Relaxed surfaces of LiNb8O14 (Pbam)

Miller indices refer to the conventional cell with roughly a = 9.4 Å, b = 10.4 Å, c = 6.0 Å. A slab's termination, or an adsorbate's site, needn't be the most stable one. Unless it was free, the lattice is the bulk crystal's, which may come from another functional.

A (110) slab (4 Li, 32 Nb and 56 O atoms, net moment 1.2 μB), relaxed in r2SCAN with the first 37 atoms held:
92
Lattice="5.9321 0 0 0 13.7875 0 0 0 28.4878" pbc="T T F"
Nb 1.391 2.439 11.638
Nb 4.542 2.439 11.638
Nb 2.966 5.846 11.784
O 1.485 7.171 11.914
O 4.448 7.171 11.914
O 1.485 0.34 11.984
O 4.448 0.34 11.984
Nb 0 8.581 12.196
O 1.489 10.012 12.606
O 4.443 10.012 12.606
O 2.966 2.293 13.059
O 0 2.684 13.074
Nb 2.966 0.314 13.315
Li 0 5.284 13.655
O 2.966 5.284 13.655
Li 0 12.178 13.655
O 2.966 12.178 13.655
Nb 2.966 10.254 13.995
O 0 7.883 14.237
O 2.966 8.275 14.251
O 1.489 0.556 14.704
O 4.443 0.556 14.704
Nb 0 1.987 15.114
O 1.485 10.228 15.326
O 4.448 10.228 15.326
O 1.485 3.397 15.396
O 4.448 3.397 15.396
Nb 2.966 4.722 15.526
Nb 1.391 8.129 15.672
Nb 4.542 8.129 15.672
O 1.489 6.073 15.928
O 4.443 6.073 15.928
O 0 12.452 16.305
Nb 1.391 0.061 16.717
Nb 4.542 0.061 16.717
O 2.966 12.421 16.695
Nb 0 10.344 16.759
O 0 1.621 7.454
O 1.338 8.309 7.987
O 4.594 8.309 7.987
Nb 0 9.782 8.282
O 1.555 11.093 8.524
O 4.377 11.093 8.524
O 1.35 3.75 8.644
O 4.582 3.75 8.644
Nb 1.5 1.803 8.664
Nb 4.432 1.803 8.664
Nb 2.966 12.435 8.94
O 1.394 13.632 9.184
O 4.538 13.632 9.184
O 0 6.325 9.616
Nb 0 4.399 9.751
O 2.966 6.336 9.83
Nb 1.457 7.779 9.759
Nb 4.475 7.779 9.759
O 2.966 2.135 10.206
O 2.966 9.147 10.26
Nb 0 0.206 10.598
Nb 1.374 10.5 10.61
Nb 4.558 10.5 10.61
O 2.966 12 10.762
O 0 11.922 11.07
O 1.521 4.432 11.345
O 4.411 4.432 11.345
O 2.966 1.465 17.123
O 2.966 8.295 17.136
Nb 0 6.332 17.306
Nb 1.375 2.788 17.38
Nb 4.557 2.788 17.38
O 2.966 4.261 17.512
O 0 4.212 17.839
O 1.418 10.601 18.301
O 4.514 10.601 18.301
Nb 1.345 8.546 18.506
Nb 4.587 8.546 18.506
O 1.391 6.353 18.841
O 4.541 6.353 18.841
Nb 2.966 11.897 18.784
O 1.5 13.344 18.779
O 4.432 13.344 18.779
Nb 0 0.865 18.992
O 1.37 2.472 19.583
O 4.562 2.472 19.583
Li 0 3.915 19.665
Nb 2.966 6.313 19.804
Li 0 10.733 19.822
O 0 8.819 19.923
O 2.966 8.105 20.169
O 2.966 11.462 20.47
Nb 2.966 2.855 20.589
O 2.966 4.749 20.981
O 2.966 1.959 22.038

A (101) slab (6 Li, 48 Nb and 84 O atoms, net moment 1.8 μB), relaxed in r2SCAN with the first 60 atoms held:
138
Lattice="10.3027 0 0 0 10.9151 0 0 0 29.6697" pbc="T T F"
Nb 8.639 3.976 11.657
Nb 1.718 9.369 11.698
Nb 4.365 6.685 11.78
O 2.584 0.225 12.321
O 6.99 3.033 12.268
O 2.567 5.681 12.318
O 3.595 8.479 12.275
O 7.719 0.145 12.372
O 1.839 2.793 12.423
O 7.735 5.601 12.37
O 8.747 8.263 12.415
Nb 9.517 10.056 12.911
Nb 3.488 1.85 13.033
Nb 6.87 7.372 12.992
Nb 5.937 4.699 13.066
O 9.382 3.772 13.548
O 0 0.99 13.59
O 5.151 0.99 13.59
O 4.231 3.659 13.622
Li 0 6.448 13.59
O 0.921 9.123 13.631
O 6.072 9.236 13.558
Nb 6.815 0.13 14.147
Nb 4.365 8.197 14.114
Nb 3.433 5.524 14.188
Nb 0.786 2.84 14.269
O 2.584 1.835 14.808
O 1.556 4.633 14.765
O 2.567 7.294 14.81
O 8.464 10.102 14.757
O 7.719 1.756 14.859
O 6.707 4.417 14.905
O 7.735 7.215 14.862
O 3.312 9.863 14.912
Nb 5.937 6.21 15.4
Nb 8.584 3.526 15.482
Nb 1.664 8.92 15.523
Nb 9.517 0.853 15.556
O 9.382 5.391 16.048
O 6.072 10.842 16.038
Li 5.151 2.602 16.08
O 4.231 5.278 16.121
O 0 8.06 16.08
O 5.151 8.06 16.08
O 0.921 10.729 16.112
Nb 0.786 4.351 16.604
Nb 8.639 7.2 16.637
Nb 1.718 1.678 16.678
Nb 4.365 9.909 16.759
O 6.99 6.257 17.247
O 3.595 0.787 17.255
O 2.584 3.449 17.3
O 7.735 8.825 17.349
O 2.567 8.905 17.298
O 8.747 0.571 17.395
O 7.719 3.369 17.352
O 1.839 6.017 17.402
Nb 9.517 2.365 17.89
Nb 3.488 5.074 18.013
Nb 6.87 10.596 17.971
O 6.809 2.99 6.896
O 2.59 9.321 6.882
O 8.628 5.396 7.293
O 7.841 7.994 7.569
Nb 5.736 1.848 8.038
O 3.934 0.803 8.105
Nb 7.022 4.473 8.068
Nb 9.472 6.85 8.177
Nb 3.562 9.801 8.221
O 5.237 8.927 8.388
O 5.954 6.115 8.467
O 10.246 8.674 8.604
O 9.383 0.699 8.66
O 0.738 6.023 8.763
Nb 4.422 4.865 9.142
Nb 6.764 7.983 9.051
Li 10.141 2.395 9.187
Nb 0.587 10.507 9.208
Nb 3.41 2.342 9.431
O 6.709 1.208 9.596
O 2.543 4.106 9.606
O 1.513 1.422 9.678
O 7.797 4.009 9.804
O 8.463 6.802 9.76
O 2.549 9.613 9.784
O 3.333 6.568 9.85
O 7.681 9.474 9.896
Nb 5.986 3.002 10.335
Nb 8.572 0.307 10.47
Nb 1.643 5.759 10.547
Nb 9.521 8.576 10.595
O 9.407 2.192 11.018
O 5.142 4.843 11.024
O 6.05 7.713 11.037
O 4.304 2.054 11.129
O 0.029 4.829 11.13
O 0.942 7.514 11.124
Nb 0.783 1.077 11.613
Li 5.331 9.503 11.723
Li 0.18 10.462 17.947
Nb 5.934 7.973 18.057
O 6.093 1.536 18.545
O 5.18 4.221 18.54
O 9.455 6.996 18.541
O 0.898 1.337 18.632
O 10.294 4.207 18.645
O 4.255 6.858 18.652
Nb 4.369 0.474 19.075
Nb 6.794 3.291 19.123
Nb 3.421 8.743 19.2
Nb 0.835 6.048 19.335
O 8.484 2.482 19.82
O 2.529 10.491 19.774
O 3.311 2.248 19.909
O 2.645 5.041 19.866
O 7.7 10.352 19.886
O 6.664 7.628 19.992
O 7.695 4.944 20.063
O 1.558 7.842 20.074
Nb 8.561 6.708 20.238
Nb 9.573 4.185 20.528
Li 4.99 6.655 20.483
Nb 5.738 9.458 20.461
Nb 1.612 1.067 20.619
O 5.889 3.027 20.907
O 4.231 8.351 21.009
O 5.095 0.376 21.065
O 0.802 2.935 21.202
O 0.086 0.123 21.282
Nb 8.713 10.164 21.449
Nb 4.321 2.2 21.493
Nb 1.87 4.577 21.602
Nb 0.585 7.202 21.631
O 9.085 8.247 21.565
O 2.69 1.056 22.101
O 3.477 3.654 22.376
O 1.658 6.06 22.774
O 7.742 10.644 22.788

A (100) slab (4 Li, 32 Nb and 56 O atoms, net moment 2.2 μB), relaxed in r2SCAN with the first 54 atoms held:
92
Lattice="5.9321 0 0 0 10.3027 0 0 0 33.362" pbc="T T F"
O 1.489 0.921 12.032
O 4.443 0.921 12.032
O 2.966 3.312 11.957
O 0 8.747 11.971
O 0 3.595 12.228
O 1.489 6.072 12.167
O 4.443 6.072 12.167
O 2.966 8.464 12.242
Nb 1.391 9.517 13.207
Nb 4.542 9.517 13.207
Nb 0 1.718 13.29
Nb 2.966 6.815 13.366
O 1.485 7.719 14.343
O 4.448 7.719 14.343
O 2.966 0 14.39
O 1.485 2.584 14.438
O 4.448 2.584 14.438
Li 0 5.151 14.39
O 2.966 5.151 14.39
Nb 2.966 3.488 15.415
Nb 0 8.584 15.491
Nb 1.391 0.786 15.574
Nb 4.542 0.786 15.574
O 2.966 1.839 16.538
O 1.489 4.231 16.614
O 4.443 4.231 16.614
O 0 6.707 16.552
O 1.489 9.382 16.748
O 4.443 9.382 16.748
O 0 1.556 16.81
O 2.966 6.99 16.824
Nb 1.391 5.937 17.788
Nb 4.542 5.937 17.788
Nb 0 3.433 17.871
Nb 2.966 8.639 17.947
O 1.485 7.735 18.924
O 4.448 7.735 18.924
Li 0 0 18.972
O 2.966 0 18.972
O 1.485 2.567 19.019
O 4.448 2.567 19.019
O 2.966 5.151 18.972
Nb 2.966 1.664 19.996
Nb 0 6.87 20.072
Nb 1.391 4.365 20.155
Nb 4.542 4.365 20.155
O 2.966 3.312 21.12
O 0 8.747 21.134
O 1.489 0.921 21.195
O 4.443 0.921 21.195
O 1.489 6.072 21.33
O 4.443 6.072 21.33
O 0 3.595 21.391
O 2.966 8.464 21.405
O 1.37 4.4 7.547
O 4.562 4.4 7.547
O 0 6.888 7.503
O 2.966 7.436 7.849
Nb 1.429 6.013 8.461
Nb 4.503 6.013 8.461
Nb 0 3.517 8.701
Nb 2.966 8.574 9.417
O 2.966 0.114 9.562
O 1.492 2.554 9.801
O 4.44 2.554 9.801
O 2.966 5.272 9.795
O 1.377 7.82 9.925
O 4.555 7.82 9.925
Li 0 0.144 10.845
Nb 2.966 1.777 10.829
Nb 1.384 4.385 10.95
Nb 4.548 4.385 10.95
Nb 0 6.787 10.981
Nb 0 1.636 22.381
Nb 1.384 9.537 22.412
Nb 4.548 9.537 22.412
Li 0 5.295 22.517
Nb 2.966 6.928 22.533
O 1.377 2.669 23.437
O 4.555 2.669 23.437
O 2.966 0.121 23.567
O 1.492 7.705 23.561
O 4.44 7.705 23.561
O 2.966 5.265 23.8
Nb 2.966 3.423 23.945
Nb 0 8.668 24.661
Nb 1.429 0.862 24.901
Nb 4.503 0.862 24.901
O 2.966 2.285 25.513
O 1.37 9.551 25.815
O 4.562 9.551 25.815
O 0 1.737 25.859

A (111) slab (6 Li, 48 Nb and 84 O atoms, net moment 0.4 μB), relaxed in r2SCAN with the first 64 atoms held:
138
Lattice="10.9151 0 0 3.2239 11.4429 0 0 0 29.1061" pbc="T T F"
O 6.498 1.133 11.931
O 7.143 4.131 11.873
O 8.861 9.817 11.948
Nb 4.705 0.224 12.042
O 8.122 7.106 12.061
O 3.7 2.077 12.339
O 9.159 2.063 12.33
Li 4.467 4.942 12.311
O 9.925 4.942 12.311
O 5.234 7.807 12.283
O 10.69 7.821 12.293
O 6.079 10.664 12.311
Li 11.537 10.664 12.311
O 0.813 2.778 12.562
Nb 4.23 9.66 12.581
O 0.073 0.068 12.675
O 1.792 5.753 12.749
O 13.352 8.751 12.692
Nb 7.389 2.572 13.267
Nb 8.075 5.354 13.265
Nb 9.065 8.325 13.328
Nb 10.062 3.379 13.739
O 6.282 5.832 14.046
O 5.524 3.044 14.124
O 4.658 0.369 14.163
O 7.256 8.737 14.181
Nb 3.715 2.119 14.33
Nb 5.391 7.773 14.344
Nb 6.216 10.516 14.423
O 3.621 6.723 14.527
O 9.08 6.739 14.532
O 2.09 0.995 14.579
O 7.546 0.979 14.574
O 2.855 3.859 14.553
O 9.925 9.58 14.553
Nb 2.718 8.645 14.683
Nb 1.995 5.599 14.776
Nb 3.543 11.388 14.762
O 11.967 7.349 14.943
O 12.594 10.423 14.925
O 11.101 4.674 14.982
O 10.344 1.886 15.06
Nb 6.564 4.338 15.367
Nb 8.55 2.363 15.841
Nb 9.237 5.146 15.839
Nb 10.785 10.836 15.778
O 3.919 1.964 16.357
O 5.638 7.65 16.431
O 6.498 10.409 16.414
O 4.898 4.939 16.544
Nb 4.705 9.5 16.525
Li 1.243 2.775 16.795
O 6.701 2.775 16.795
O 2.011 5.64 16.767
O 7.466 5.654 16.776
O 2.855 8.497 16.795
Li 8.313 8.497 16.795
O 9.159 11.339 16.813
O 3.7 11.353 16.823
O 8.504 0.612 17.045
Nb 11.921 7.493 17.064
O 9.483 3.586 17.233
O 10.128 6.585 17.175
O 10.988 9.344 17.158
O 10.423 6.256 7.444
O 1.613 4.373 7.99
O 12.244 9.228 8.032
Nb 11.136 7.517 8.607
Nb 10.74 4.768 8.761
O 7.348 2.852 9.044
O 10.066 11.106 9.126
Nb 2.367 5.543 9.323
Nb 11.948 10.554 9.293
O 9.517 8.075 9.539
O 8.736 5.179 9.625
O 5.935 6.032 9.733
O 6.817 8.887 9.802
O 9.876 0.444 9.862
Nb 5.993 1.436 9.975
Nb 7.017 4.409 9.979
Nb 8.536 9.946 9.984
O 10.779 3.159 10.111
O 1.82 1.128 10.173
O 5.178 3.32 10.188
O 4.351 9.501 10.314
Nb 6.055 10.818 10.27
Nb 3.513 2.194 10.439
O 3.434 7.007 10.363
Nb 5.256 7.768 10.425
O 2.713 4.154 10.682
O 11.875 9.472 10.723
Nb 9.831 6.532 10.862
Nb 10.79 1.625 11.336
Nb 11.756 4.595 11.357
Nb 12.434 7.357 11.391
Nb 4.171 0.367 17.808
Nb 4.873 3.146 17.779
Nb 5.771 6.155 17.77
Nb 6.786 1.16 18.198
O 3.038 3.68 18.518
O 2.256 0.9 18.618
O 4.027 6.548 18.64
Nb 3.696 11.319 18.668
O 4.685 9.702 18.777
Nb 2.162 5.618 18.883
O 5.918 4.52 18.994
O 11.302 4.505 18.985
O 6.589 7.528 18.967
Nb 2.99 8.313 19.035
Nb 10.47 6.451 19.146
O 7.585 10.236 19.083
O 13.029 10.318 19.137
O 10.674 1.65 19.284
Nb 9.77 3.293 19.25
O 9.371 8.238 19.314
Nb 11.261 9.236 19.326
O 8.666 5.216 19.387
O 7.914 2.398 19.48
O 10.194 11.189 19.59
Nb 3.351 2.167 19.739
Nb 7.713 8.458 20.147
Nb 6.179 3.196 20.562
Nb 8.349 11.406 20.665
Li 8.05 0.83 20.776
O 2.346 5.496 20.88
O 3.197 8.196 20.939
Nb 12.358 7.299 21.038
O 4.412 3.425 21.092
O 9.722 3.633 21.127
O 3.622 0.871 21.233
Nb 8.77 5.373 21.236
O 11.377 9.092 21.216
O 10.469 6.304 21.298
O 6.287 1.433 21.39
O 7.792 7.046 21.423
Li 3.904 5.107 21.603
O 7.926 9.761 21.561
O 7.129 4.374 21.717

A (101) slab (6 Li, 48 Nb and 84 O atoms), relaxed in r2SCAN with the first 72 atoms held:
138
Lattice="10.3027 0 0 0 10.9151 0 0 0 30.939" pbc="T T F"
Nb 3.433 2.3 11.698
Nb 6.815 7.821 11.657
Nb 0.786 10.531 11.78
O 1.556 1.409 12.275
O 2.567 4.07 12.321
O 8.464 6.878 12.268
O 2.584 9.526 12.318
O 6.707 1.193 12.415
O 7.735 3.991 12.372
O 3.312 6.639 12.423
O 7.719 9.447 12.37
Nb 5.937 2.986 12.911
Nb 8.584 0.302 12.992
Nb 1.664 5.696 13.033
Nb 9.517 8.544 13.066
O 6.072 7.618 13.548
O 4.231 2.054 13.631
O 9.382 2.167 13.558
O 0 4.836 13.59
O 5.151 4.836 13.59
O 0.921 7.505 13.622
Li 5.151 10.293 13.59
Nb 0.786 1.127 14.114
Nb 8.639 3.976 14.147
Nb 1.718 9.369 14.188
Nb 4.365 6.685 14.269
O 2.584 0.225 14.81
O 6.99 3.033 14.757
O 2.567 5.681 14.808
O 3.595 8.479 14.765
O 7.719 0.145 14.862
O 1.839 2.793 14.912
O 7.735 5.601 14.859
O 8.747 8.263 14.905
Nb 9.517 10.056 15.4
Nb 3.488 1.85 15.523
Nb 6.87 7.372 15.482
Nb 5.937 4.699 15.556
O 9.382 3.772 16.038
O 6.072 9.236 16.048
O 0 0.99 16.08
O 5.151 0.99 16.08
O 4.231 3.659 16.112
Li 0 6.448 16.08
O 0.921 9.123 16.121
Nb 6.815 0.13 16.637
Nb 4.365 8.197 16.604
Nb 3.433 5.524 16.678
Nb 0.786 2.84 16.759
O 8.464 10.102 17.247
O 2.584 1.835 17.298
O 7.719 1.756 17.349
O 1.556 4.633 17.255
O 2.567 7.294 17.3
O 6.707 4.417 17.395
O 7.735 7.215 17.352
O 3.312 9.863 17.402
Nb 5.937 6.21 17.89
Nb 9.517 0.853 18.045
Nb 8.584 3.526 17.971
Nb 1.664 8.92 18.013
O 9.382 5.391 18.538
O 6.072 10.842 18.528
Li 5.151 2.602 18.57
O 4.231 5.278 18.611
O 0 8.06 18.57
O 5.151 8.06 18.57
O 0.921 10.729 18.601
Nb 0.786 4.351 19.094
Nb 8.639 7.2 19.126
Nb 1.718 1.678 19.168
Nb 4.365 9.909 19.249
O 2.57 2.258 6.899
O 8.739 6.984 6.888
O 6.741 9.207 7.275
O 7.62 0.885 7.563
Nb 9.697 5.729 8.041
Nb 8.273 8.391 8.042
O 1.147 4.632 8.112
Nb 1.583 2.716 8.234
Nb 5.923 10.762 8.198
O 9.564 9.786 8.254
O 10.244 1.766 8.403
O 5.188 1.622 8.594
O 6.132 4.422 8.621
O 4.406 9.885 8.771
Nb 8.653 0.957 9.087
Nb 4.573 3.496 9.189
Nb 0.78 8.694 9.173
Nb 1.754 6.187 9.398
O 8.719 5.081 9.586
O 2.641 7.95 9.649
O 3.54 5.186 9.717
O 7.019 10.629 9.742
O 2.592 2.505 9.785
O 7.697 7.9 9.817
O 7.787 2.433 9.873
O 1.818 10.4 9.862
Nb 9.481 6.847 10.325
Nb 6.856 4.206 10.451
Nb 5.929 1.499 10.595
Nb 3.517 9.577 10.575
O 9.399 0.623 11.017
O 0.021 8.69 11.014
O 4.205 0.457 11.109
O 0.858 5.908 11.102
O 6.085 6.038 11.099
O 5.147 8.741 11.177
Nb 4.371 4.943 11.586
Li 10.151 2.454 11.745
O 2.64 3.404 19.7
O 6.994 6.33 19.832
O 2.478 8.959 19.833
O 7.789 3.287 19.891
O 1.879 6.115 19.931
O 8.832 0.537 19.992
O 3.729 0.839 19.979
O 7.747 8.778 20.112
Nb 6.922 10.538 20.255
Nb 9.739 2.368 20.462
Nb 3.567 4.891 20.474
Nb 5.818 8.022 20.543
Li 0.243 10.479 20.467
O 9.663 6.933 20.935
O 0.954 1.272 20.993
O 5.095 3.814 20.969
O 0.084 4.221 21.1
O 4.363 6.7 21.342
Nb 6.777 3.092 21.463
Nb 0.856 6.031 21.514
Nb 3.344 8.501 21.521
Nb 4.61 0.125 21.599
O 6.453 1.164 21.592
O 2.564 4.779 22.067
O 1.886 7.261 22.566
O 3.342 10.002 22.673
O 7.506 3.781 22.87
Li 3.315 6.103 23.049

A (110) slab (4 Li, 32 Nb and 56 O atoms, net moment 2.7 μB), relaxed in r2SCAN with the first 35 atoms held:
92
Lattice="5.9321 0 0 0 13.7875 0 0 0 28.1332" pbc="T T F"
O 0 5.815 11.587
O 1.489 12.193 11.963
O 4.443 12.193 11.963
Nb 1.391 10.137 12.22
Nb 4.542 10.137 12.22
Nb 2.966 13.545 12.365
O 1.485 1.082 12.495
O 4.448 1.082 12.495
O 1.485 8.039 12.566
O 4.448 8.039 12.566
Nb 0 2.492 12.778
O 1.489 3.923 13.187
O 4.443 3.923 13.187
O 2.966 9.991 13.64
O 0 10.383 13.655
Nb 2.966 8.013 13.897
Li 0 6.089 14.237
O 2.966 6.089 14.237
Li 0 12.983 14.237
O 2.966 12.983 14.237
Nb 2.966 4.165 14.577
O 0 1.795 14.818
O 2.966 2.186 14.833
O 1.489 8.254 15.286
O 4.443 8.254 15.286
Nb 0 9.686 15.695
O 1.485 4.139 15.907
O 4.448 4.139 15.907
O 1.485 11.096 15.978
O 4.448 11.096 15.978
Nb 2.966 12.42 16.108
Nb 1.391 2.041 16.253
Nb 4.542 2.041 16.253
O 1.489 13.772 16.51
O 4.443 13.772 16.51
O 2.966 12.794 6.471
O 2.966 6.768 7.357
O 2.966 9.984 7.869
Nb 2.966 11.897 7.947
O 0 9.438 8.021
Li 0 0.798 8.059
Li 0 7.527 8.108
O 1.314 2.137 8.512
O 4.618 2.137 8.512
Nb 0 3.612 8.843
Nb 2.966 6.396 9.038
O 1.389 11.893 9.037
O 4.543 11.893 9.037
O 1.496 5.008 9.123
O 4.436 5.008 9.123
Nb 1.377 9.752 9.38
Nb 4.555 9.752 9.38
O 1.443 7.686 9.609
O 4.489 7.686 9.609
O 0 0.296 10.067
O 2.966 0.248 10.386
Nb 1.427 1.693 10.413
Nb 4.505 1.693 10.413
Nb 0 11.961 10.535
O 2.966 3.048 10.834
O 2.966 9.961 10.789
Nb 0 7.943 11.143
Nb 1.415 4.449 11.167
Nb 4.517 4.449 11.167
O 2.966 5.748 11.242
O 0 6.36 16.916
O 2.966 6.316 17.062
Nb 0 4.232 17.341
Nb 1.373 7.794 17.272
Nb 4.559 7.794 17.272
O 2.966 9.138 17.648
O 2.966 2.177 17.689
Nb 0 0.198 17.916
Nb 1.445 10.521 18.144
Nb 4.487 10.521 18.144
O 2.966 11.961 18.107
O 0 11.893 18.298
O 1.559 4.449 18.822
O 4.373 4.449 18.822
Nb 2.966 5.861 18.862
Nb 1.354 2.454 19.105
Nb 4.578 2.454 19.105
O 1.537 7.126 19.334
O 4.395 7.126 19.334
O 1.404 0.243 19.425
O 4.528 0.243 19.425
Nb 0 8.509 19.621
O 1.356 9.937 19.929
O 4.576 9.937 19.929
Nb 2.966 0.343 20.417
O 0 2.545 20.478
O 2.966 2.161 20.693

A (111) slab (6 Li, 48 Nb and 84 O atoms), relaxed in r2SCAN with the first 64 atoms held:
138
Lattice="10.9151 0 0 3.2239 11.4429 0 0 0 29.1061" pbc="T T F"
O 6.498 1.133 11.931
O 7.143 4.131 11.873
O 8.861 9.817 11.948
Nb 4.705 0.224 12.042
O 8.122 7.106 12.061
O 3.7 2.077 12.339
O 9.159 2.063 12.33
Li 4.467 4.942 12.311
O 9.925 4.942 12.311
O 5.234 7.807 12.283
O 10.69 7.821 12.293
O 6.079 10.664 12.311
Li 11.537 10.664 12.311
O 0.813 2.778 12.562
Nb 4.23 9.66 12.581
O 0.073 0.068 12.675
O 1.792 5.753 12.749
O 13.352 8.751 12.692
Nb 7.389 2.572 13.267
Nb 8.075 5.354 13.265
Nb 9.065 8.325 13.328
Nb 10.062 3.379 13.739
O 6.282 5.832 14.046
O 5.524 3.044 14.124
O 4.658 0.369 14.163
O 7.256 8.737 14.181
Nb 3.715 2.119 14.33
Nb 5.391 7.773 14.344
Nb 6.216 10.516 14.423
O 3.621 6.723 14.527
O 9.08 6.739 14.532
O 2.09 0.995 14.579
O 7.546 0.979 14.574
O 2.855 3.859 14.553
O 9.925 9.58 14.553
Nb 2.718 8.645 14.683
Nb 1.995 5.599 14.776
Nb 3.543 11.388 14.762
O 11.967 7.349 14.943
O 12.594 10.423 14.925
O 11.101 4.674 14.982
O 10.344 1.886 15.06
Nb 6.564 4.338 15.367
Nb 8.55 2.363 15.841
Nb 9.237 5.146 15.839
Nb 10.785 10.836 15.778
O 3.919 1.964 16.357
O 5.638 7.65 16.431
O 6.498 10.409 16.414
O 4.898 4.939 16.544
Nb 4.705 9.5 16.525
Li 1.243 2.775 16.795
O 6.701 2.775 16.795
O 2.011 5.64 16.767
O 7.466 5.654 16.776
O 2.855 8.497 16.795
Li 8.313 8.497 16.795
O 9.159 11.339 16.813
O 3.7 11.353 16.823
O 8.504 0.612 17.045
Nb 11.921 7.493 17.064
O 9.483 3.586 17.233
O 10.128 6.585 17.175
O 10.988 9.344 17.158
Li 2.141 3.012 7.285
O 10.178 6.465 7.576
O 1.424 4.543 7.832
O 8.469 10.249 7.81
O 12.326 9.179 7.858
Nb 4.067 0.382 8.081
O 3.493 2.301 8.15
O 5.622 10.961 8.19
Li 8.446 6.98 8.392
Nb 11.179 7.637 8.716
Nb 10.61 4.881 8.799
O 7.382 2.946 8.943
Nb 12.226 10.452 9.235
Nb 2.332 5.559 9.287
O 10.507 11.187 9.415
O 8.647 5.346 9.583
O 5.947 6.07 9.623
O 9.486 8.073 9.624
Nb 8.576 10.076 9.768
O 10.095 0.362 9.873
Nb 6.23 1.444 10.018
Nb 6.916 4.401 9.982
O 6.829 8.893 9.953
O 10.703 3.216 10.094
Nb 5.936 10.866 10.145
Nb 3.572 2.127 10.23
O 5.243 3.311 10.272
O 4.255 9.434 10.32
O 3.443 6.903 10.387
Nb 5.275 7.813 10.419
O 1.712 1.2 10.503
O 2.629 4.088 10.53
O 12.015 9.174 10.513
Nb 9.829 6.539 10.932
Nb 10.875 1.614 11.316
Nb 11.755 4.577 11.323
Nb 12.472 7.313 11.379
Nb 4.163 0.453 17.716
Nb 4.87 3.157 17.778
Nb 5.794 6.103 17.806
Nb 6.791 1.099 18.249
O 3.032 3.665 18.486
O 2.303 0.878 18.601
O 4.02 6.583 18.595
Nb 0.517 0.024 18.683
O 4.687 9.711 18.747
Nb 2.18 5.549 18.828
O 7.553 10.235 18.921
O 5.931 4.537 18.988
O 11.343 4.465 18.952
Nb 3.093 8.372 18.97
Nb 9.561 3.318 19.091
O 13.088 10.323 19.121
Nb 10.468 6.294 19.246
O 6.607 7.336 19.213
O 9.399 8.171 19.311
Nb 11.295 9.296 19.308
O 10.714 1.692 19.353
O 7.915 2.411 19.461
O 10.159 11.036 19.499
O 8.937 4.907 19.739
Nb 7.713 8.69 19.892
Nb 3.428 2.265 19.952
Nb 5.911 2.971 20.353
Nb 5.22 0.064 20.72
O 2.422 5.491 20.795
O 3.13 8.148 20.819
O 3.457 0.604 21.048
O 11.547 8.88 21.069
O 4.295 3.51 21.19
O 10.702 6.415 21.169
Nb 12.47 7.062 21.304
O 6.293 1.336 21.517
O 8.014 9.591 21.487
